Relaxed structures: NaLiZnTe2

Biaxial strain was applied to NaLiZnTe2 in the (0001) plane. Positive strain is tensile. Indices refer to the conventional cell of the ordered crystal (P3m1). The atoms and the rest of the lattice relaxed, so that the only stress is the imposed one.

NaLiZnTe2 (P3m1), relaxed in r2SCAN (VASP):
{"group": "P3m1", "cell": {"a": 4.461, "c": 7.596}, "sites": [["Li", "1b", "1/3", "2/3", 0.3365], ["Na", "1a", 0, 0, 0.0004], ["Te", "1b", "1/3", "2/3", 0.7118], ["Te", "1c", "2/3", "1/3", 0.2344], ["Zn", "1c", "2/3", "1/3", 0.58]]}

NaLiZnTe2 (P3m1), -1.5% biaxial strain in the (0001) plane, relaxed in HSE06 (VASP):
{"group": "P3m1", "cell": {"a": 4.404, "c": 7.724}, "sites": [["Li", "1b", "1/3", "2/3", 0.3394], ["Na", "1a", 0, 0, 0.0015], ["Te", "1b", "1/3", "2/3", 0.7092], ["Te", "1c", "2/3", "1/3", 0.2358], ["Zn", "1c", "2/3", "1/3", 0.5772]]}

NaLiZnTe2 (P3m1), -1.5% biaxial strain in the (0001) plane, relaxed in PBEsol (GPAW):
{"group": "P3m1", "cell": {"a": 4.354, "c": 7.623}, "sites": [["Li", "1b", "1/3", "2/3", 0.3431], ["Na", "1a", 0, 0, 0.9986], ["Te", "1b", "1/3", "2/3", 0.7117], ["Te", "1c", "2/3", "1/3", 0.2335], ["Zn", "1c", "2/3", "1/3", 0.5762]]}

NaLiZnTe2 (P3m1), -1.5% biaxial strain in the (0001) plane, relaxed in r2SCAN (VASP):
{"group": "P3m1", "cell": {"a": 4.393, "c": 7.671}, "sites": [["Li", "1b", "1/3", "2/3", 0.3415], ["Na", "1a", 0, 0, 0.9999], ["Te", "1b", "1/3", "2/3", 0.7111], ["Te", "1c", "2/3", "1/3", 0.2344], ["Zn", "1c", "2/3", "1/3", 0.5763]]}

NaLiZnTe2 (P3m1), +1.5% biaxial strain in the (0001) plane, relaxed in HSE06 (VASP):
{"group": "P3m1", "cell": {"a": 4.538, "c": 7.583}, "sites": [["Li", "1b", "1/3", "2/3", 0.3336], ["Na", "1a", 0, 0, 0.0023], ["Te", "1b", "1/3", "2/3", 0.7099], ["Te", "1c", "2/3", "1/3", 0.2351], ["Zn", "1c", "2/3", "1/3", 0.5822]]}

NaLiZnTe2 (P3m1), +1.5% biaxial strain in the (0001) plane, relaxed in PBEsol (GPAW):
{"group": "P3m1", "cell": {"a": 4.486, "c": 7.464}, "sites": [["Li", "1b", "1/3", "2/3", 0.3356], ["Na", "1a", 0, 0, 0.9995], ["Te", "1b", "1/3", "2/3", 0.7132], ["Te", "1c", "2/3", "1/3", 0.2326], ["Zn", "1c", "2/3", "1/3", 0.5821]]}

NaLiZnTe2 (P3m1), +1.5% biaxial strain in the (0001) plane, relaxed in r2SCAN (VASP):
{"group": "P3m1", "cell": {"a": 4.527, "c": 7.529}, "sites": [["Li", "1b", "1/3", "2/3", 0.3347], ["Na", "1a", 0, 0, 0.0005], ["Te", "1b", "1/3", "2/3", 0.7124], ["Te", "1c", "2/3", "1/3", 0.2337], ["Zn", "1c", "2/3", "1/3", 0.5818]]}

NaLiZnTe2 (P3m1), +3% biaxial strain in the (0001) plane, relaxed in HSE06 (VASP):
{"group": "P3m1", "cell": {"a": 4.605, "c": 7.502}, "sites": [["Li", "1b", "1/3", "2/3", 0.3308], ["Na", "1a", 0, 0, 0.0031], ["Te", "1b", "1/3", "2/3", 0.7105], ["Te", "1c", "2/3", "1/3", 0.2343], ["Zn", "1c", "2/3", "1/3", 0.5845]]}

NaLiZnTe2 (P3m1), +3% biaxial strain in the (0001) plane, relaxed in PBEsol (GPAW):
{"group": "P3m1", "cell": {"a": 4.553, "c": 7.381}, "sites": [["Li", "1b", "1/3", "2/3", 0.332], ["Na", "1a", 0, 0, 0.9998], ["Te", "1b", "1/3", "2/3", 0.7142], ["Te", "1c", "2/3", "1/3", 0.2321], ["Zn", "1c", "2/3", "1/3", 0.585]]}

NaLiZnTe2 (P3m1), +3% biaxial strain in the (0001) plane, relaxed in r2SCAN (VASP):
{"group": "P3m1", "cell": {"a": 4.594, "c": 7.466}, "sites": [["Li", "1b", "1/3", "2/3", 0.3333], ["Na", "1a", 0, 0, 0.9999], ["Te", "1b", "1/3", "2/3", 0.7126], ["Te", "1c", "2/3", "1/3", 0.2334], ["Zn", "1c", "2/3", "1/3", 0.5839]]}

NaLiZnTe2 (P3m1), +3% biaxial strain in the (0001) plane, other dimensions held, relaxed in HSE06 (VASP):
{"group": "P3m1", "cell": {"a": 4.605, "c": 7.658}, "sites": [["Li", "1b", "1/3", "2/3", 0.3349], ["Na", "1a", 0, 0, 0.005], ["Te", "1b", "1/3", "2/3", 0.706], ["Te", "1c", "2/3", "1/3", 0.2364], ["Zn", "1c", "2/3", "1/3", 0.5809]]}

NaLiZnTe2 (P3m1), +3% biaxial strain in the (0001) plane, other dimensions held, relaxed in PBEsol (GPAW):
{"group": "P3m1", "cell": {"a": 4.553, "c": 7.545}, "sites": [["Li", "1b", "1/3", "2/3", 0.3343], ["Na", "1a", 0, 0, 0.0022], ["Te", "1b", "1/3", "2/3", 0.7097], ["Te", "1c", "2/3", "1/3", 0.235], ["Zn", "1c", "2/3", "1/3", 0.582]]}

NaLiZnTe2 (P3m1), +3% biaxial strain in the (0001) plane, other dimensions held, relaxed in r2SCAN (VASP):
{"group": "P3m1", "cell": {"a": 4.594, "c": 7.597}, "sites": [["Li", "1b", "1/3", "2/3", 0.3357], ["Na", "1a", 0, 0, 0.0013], ["Te", "1b", "1/3", "2/3", 0.7095], ["Te", "1c", "2/3", "1/3", 0.2354], ["Zn", "1c", "2/3", "1/3", 0.5812]]}
